Relaxed crystal structures

Li4O3 (R-3m), relaxed in r2SCAN:
{"group": "R-3m", "cell": {"a": 3.107, "c": 24.749}, "sites": [["Li", "6c", 0, 0, 0.2961], ["Li", "6c", 0, 0, 0.4335], ["O", "3a", 0, 0, 0], ["O", "6c", 0, 0, 0.0796]]}

Li4O3 (P63mc), relaxed in r2SCAN:
{"group": "P6_3mc", "cell": {"a": 3.187, "c": 13.222}, "sites": [["O", "2a", 0, 0, 0.06], ["O", "2a", 0, 0, 0.9438], ["Li", "2b", "2/3", "1/3", 0.9759], ["Li", "2b", "1/3", "2/3", 0.114], ["Li", "2a", 0, 0, 0.2317], ["O", "2b", "1/3", "2/3", 0.2582], ["Li", "2b", "2/3", "1/3", 0.3335]]}

Li4O3 (Pnma), relaxed in r2SCAN:
{"group": "Pnma", "cell": {"a": 14.393, "b": 3.153, "c": 5.559}, "sites": [["O", "4c", 1.0173, 0.25, 0.2471], ["O", "4c", 0.206, 0.25, 0.5739], ["O", "4c", 0.3102, 0.25, 0.6029], ["Li", "4c", 0.2369, 0.25, 0.9124], ["Li", "4c", 0.0396, 0.25, 0.6168], ["Li", "4c", 0.9438, 0.25, 0.9611], ["Li", "4c", 0.1455, 0.25, 0.273]]}

Li4O3 (Pnma), relaxed in r2SCAN:
{"group": "Pnma", "cell": {"a": 14.157, "b": 3.095, "c": 5.607}, "sites": [["O", "4c", 0.0197, 0.25, 0.2442], ["O", "4c", 0.2004, 0.25, 1.0079], ["O", "4c", 0.3081, 0.25, 0.9855], ["Li", "4c", 0.2341, 0.25, 0.6756], ["Li", "4c", 0.0306, 0.25, 0.6278], ["Li", "4c", 0.9333, 0.25, 0.9764], ["Li", "4c", 0.1457, 0.25, 0.3118]]}

Li4O3 (C2/m), relaxed in r2SCAN:
{"group": "C2/m", "cell": {"a": 4.795, "b": 4.998, "c": 4.942, "beta": 99.09}, "sites": [["Li", "8j", 0.2008, 0.2643, 0.7678], ["O", "2a", 0, 0, 0], ["O", "4i", 0.404, 0, 0.6052]]}

Li4O3 (Fddd), relaxed in r2SCAN:
{"group": "Fddd", "origin": 1, "cell": {"a": 7.334, "b": 6.366, "c": 9.948}, "sites": [["O", "8a", 0, 0, 0], ["O", "16e", 0.3977, 0, 0], ["Li", "32h", 0.2102, -0.021, 0.1334]]}

Li4O3 (Pm), relaxed in r2SCAN:
{"group": "Pm", "cell": {"a": 5.503, "b": 3.154, "c": 32.934, "beta": 86.5}, "sites": [["O", "1a", 0, 0, 0.997], ["O", "1b", 0.4913, 0.5, 0.0044], ["Li", "1a", 0.3158, 0, 0.0243], ["Li", "1b", 0.823, 0.5, 0.018], ["Li", "1a", 0.9664, 0, 0.0623], ["Li", "1b", 0.4777, 0.5, 0.0628], ["O", "1a", 0.2962, 0, 0.0833], ["O", "1b", 0.8003, 0.5, 0.0824], ["Li", "1a", 0.6236, 0, 0.1034], ["Li", "1b", 0.1243, 0.5, 0.103], ["Li", "1a", 0.2752, 0, 0.1437], ["Li", "1b", 0.7777, 0.5, 0.1438], ["O", "1a", 0.6023, 0, 0.1641], ["O", "1b", 0.1023, 0.5, 0.1641], ["Li", "1a", 0.9292, 0, 0.1846], ["Li", "1b", 0.4271, 0.5, 0.1844], ["Li", "1a", 0.5804, 0, 0.2248], ["Li", "1b", 0.0809, 0.5, 0.2252], ["O", "1a", 0.9081, 0, 0.2449], ["O", "1b", 0.4048, 0.5, 0.2458], ["Li", "1a", 0.2375, 0, 0.2662], ["Li", "1b", 0.7277, 0.5, 0.2653], ["Li", "1a", 0.8855, 0, 0.3039], ["Li", "1b", 0.3853, 0.5, 0.3099], ["O", "1a", 0.2053, 0, 0.3305], ["O", "1b", 0.7139, 0.5, 0.3241], ["Li", "1a", 0.5799, 0, 0.3507], ["Li", "1b", 1.0087, 0.5, 0.3472], ["Li", "1a", 0.2006, 0, 0.3873], ["O", "1a", 0.5055, 0, 0.4118], ["O", "1b", 0.0358, 0.5, 0.4093], ["Li", "1a", 0.8276, 0, 0.4299], ["Li", "1b", 0.3592, 0.5, 0.4345], ["O", "1a", 0.4993, 0, 0.458], ["O", "1b", 1.0033, 0.5, 0.4554], ["Li", "1a", 0.1521, 0, 0.4906], ["Li", "1b", 0.658, 0.5, 0.4913], ["O", "1a", 0.8084, 0, 0.525], ["O", "1b", 0.3079, 0.5, 0.5256], ["Li", "1a", 0.4659, 0, 0.5485], ["Li", "1b", 0.9677, 0.5, 0.5488], ["O", "1a", 0.7915, 0, 0.5715], ["O", "1b", 0.2908, 0.5, 0.5721], ["Li", "1a", 0.1137, 0, 0.6063], ["Li", "1b", 0.6122, 0.5, 0.6062], ["O", "1a", 0.4351, 0, 0.6406], ["O", "1b", 0.9349, 0.5, 0.6406], ["Li", "1a", 0.7593, 0, 0.6639], ["Li", "1b", 0.2592, 0.5, 0.6639], ["O", "1a", 0.4181, 0, 0.6871], ["O", "1b", 0.9179, 0.5, 0.6871], ["Li", "1a", 0.0716, 0, 0.7215], ["Li", "1b", 0.5703, 0.5, 0.7216], ["O", "1a", 0.7241, 0, 0.7561], ["O", "1b", 0.224, 0.5, 0.7556], ["Li", "1a", 0.3815, 0, 0.7793], ["Li", "1b", 0.8838, 0.5, 0.779], ["O", "1a", 0.7069, 0, 0.8026], ["O", "1b", 0.2072, 0.5, 0.8021], ["Li", "1a", 1.0254, 0, 0.8373], ["Li", "1b", 0.5322, 0.5, 0.8363], ["O", "1a", 0.3479, 0, 0.8703], ["O", "1b", 0.8527, 0.5, 0.8721], ["Li", "1a", 0.6564, 0, 0.8962], ["Li", "1b", 0.1907, 0.5, 0.8924], ["O", "1a", 0.3216, 0, 0.917], ["O", "1b", 0.844, 0.5, 0.9185], ["Li", "1a", 0.9962, 0, 0.9401], ["Li", "1a", 0.6245, 0, 0.9787], ["Li", "1b", 0.2016, 0.5, 0.9796]]}

Li4O3 (R3m), relaxed in r2SCAN:
{"group": "R3m", "cell": {"a": 3.158, "c": 216.7}, "sites": [["O", "3a", 0, 0, 0], ["O", "3a", 0, 0, 0.3456], ["O", "3a", 0, 0, 0.6913], ["O", "3a", 0, 0, 0.037], ["O", "3a", 0, 0, 0.3826], ["O", "3a", 0, 0, 0.7283], ["O", "3a", 0, 0, 0.074], ["O", "3a", 0, 0, 0.4197], ["O", "3a", 0, 0, 0.7653], ["O", "3a", 0, 0, 0.111], ["O", "3a", 0, 0, 0.4567], ["O", "3a", 0, 0, 0.8023], ["O", "3a", 0, 0, 0.148], ["O", "3a", 0, 0, 0.826], ["O", "3a", 0, 0, 0.8329], ["O", "3a", 0, 0, 0.1766], ["O", "3a", 0, 0, 0.1837], ["O", "3a", 0, 0, 0.8608], ["O", "3a", 0, 0, 0.8678], ["O", "3a", 0, 0, 0.2116], ["O", "3a", 0, 0, 0.2186], ["O", "3a", 0, 0, 0.8955], ["O", "3a", 0, 0, 0.9016], ["O", "3a", 0, 0, 0.2451], ["O", "3a", 0, 0, 0.2522], ["O", "3a", 0, 0, 0.9293], ["O", "3a", 0, 0, 0.9364], ["O", "3a", 0, 0, 0.2801], ["O", "3a", 0, 0, 0.2872], ["O", "3a", 0, 0, 0.9643], ["O", "3a", 0, 0, 0.9713], ["O", "3a", 0, 0, 0.3151], ["O", "3a", 0, 0, 0.322], ["Li", "3a", 0, 0, 0.0091], ["Li", "3a", 0, 0, 0.3548], ["Li", "3a", 0, 0, 0.7005], ["Li", "3a", 0, 0, 0.0462], ["Li", "3a", 0, 0, 0.3919], ["Li", "3a", 0, 0, 0.7375], ["Li", "3a", 0, 0, 0.0832], ["Li", "3a", 0, 0, 0.4289], ["Li", "3a", 0, 0, 0.7746], ["Li", "3a", 0, 0, 0.1203], ["Li", "3a", 0, 0, 0.466], ["Li", "3a", 0, 0, 0.8118], ["Li", "3a", 0, 0, 0.3361], ["Li", "3a", 0, 0, 0.682], ["Li", "3a", 0, 0, 0.0277], ["Li", "3a", 0, 0, 0.3734], ["Li", "3a", 0, 0, 0.7191], ["Li", "3a", 0, 0, 0.0647], ["Li", "3a", 0, 0, 0.4104], ["Li", "3a", 0, 0, 0.7561], ["Li", "3a", 0, 0, 0.1018], ["Li", "3a", 0, 0, 0.4474], ["Li", "3a", 0, 0, 0.7931], ["Li", "3a", 0, 0, 0.1388], ["Li", "3a", 0, 0, 0.4859], ["Li", "3a", 0, 0, 0.5045], ["Li", "3a", 0, 0, 0.5221], ["Li", "3a", 0, 0, 0.5396], ["Li", "3a", 0, 0, 0.5572], ["Li", "3a", 0, 0, 0.5733], ["Li", "3a", 0, 0, 0.5909], ["Li", "3a", 0, 0, 0.6083], ["Li", "3a", 0, 0, 0.6258], ["Li", "3a", 0, 0, 0.6434], ["Li", "3a", 0, 0, 0.6621], ["Li", "3a", 0, 0, 0.1619], ["Li", "3a", 0, 0, 0.1975], ["Li", "3a", 0, 0, 0.2662], ["Li", "3a", 0, 0, 0.3013], ["Li", "3a", 0, 0, 0.8467], ["Li", "3a", 0, 0, 0.8817], ["Li", "3a", 0, 0, 0.9154], ["Li", "3a", 0, 0, 0.9504], ["Li", "3a", 0, 0, 0.986]]}

Li2O2 (Immm), relaxed in r2SCAN:
{"group": "Immm", "cell": {"a": 4.148, "b": 3.053, "c": 5.325}, "sites": [["O", "4e", 0.1816, 0, 0], ["Li", "4j", 0.5, 0, 0.2821]]}

Li4O3 (C2/m), relaxed in r2SCAN:
{"group": "C2/m", "cell": {"a": 5.651, "b": 3.35, "c": 37.52, "beta": 93.9}, "sites": [["Li", "4i", 0.0213, 0, 0.0523], ["Li", "4i", 0.0234, 0, 0.2824], ["Li", "4i", 0.0574, 0, 0.4274], ["Li", "4i", 0.0644, 0, 0.157], ["Li", "4i", 0.2489, 0, 0.6693], ["Li", "4i", 0.2582, 0, 0.8097], ["Li", "4i", 0.2974, 0, 0.9128], ["Li", "4i", 0.3299, 0, 0.3792], ["Li", "4i", 0.3407, 0, 0.0175], ["Li", "4i", 0.3638, 0, 0.5241], ["Li", "4i", 0.3832, 0, 0.122], ["Li", "4i", 0.4424, 0, 0.2323], ["O", "4i", 0.0141, 0, 0.6273], ["O", "4i", 0.0429, 0, 0.1046], ["O", "4i", 0.095, 0, 0.3372], ["O", "4i", 0.2105, 0, 0.759], ["O", "4i", 0.2922, 0, 0.4694], ["O", "4i", 0.3213, 0, 0.7239], ["O", "4i", 0.319, 0, 0.9651], ["O", "4i", 0.4013, 0, 0.4339], ["O", "4i", 0.4053, 0, 0.1745]]}

Li4O3 (C2/m), relaxed in r2SCAN:
{"group": "C2/m", "cell": {"a": 5.645, "b": 3.341, "c": 6.72, "beta": 110.52}, "sites": [["O", "2a", 0, 0, 0], ["O", "4i", 0.5212, 0, 0.3967], ["Li", "4i", 0.3694, 0, 0.0946], ["Li", "4i", 0.1564, 0, 0.3462]]}
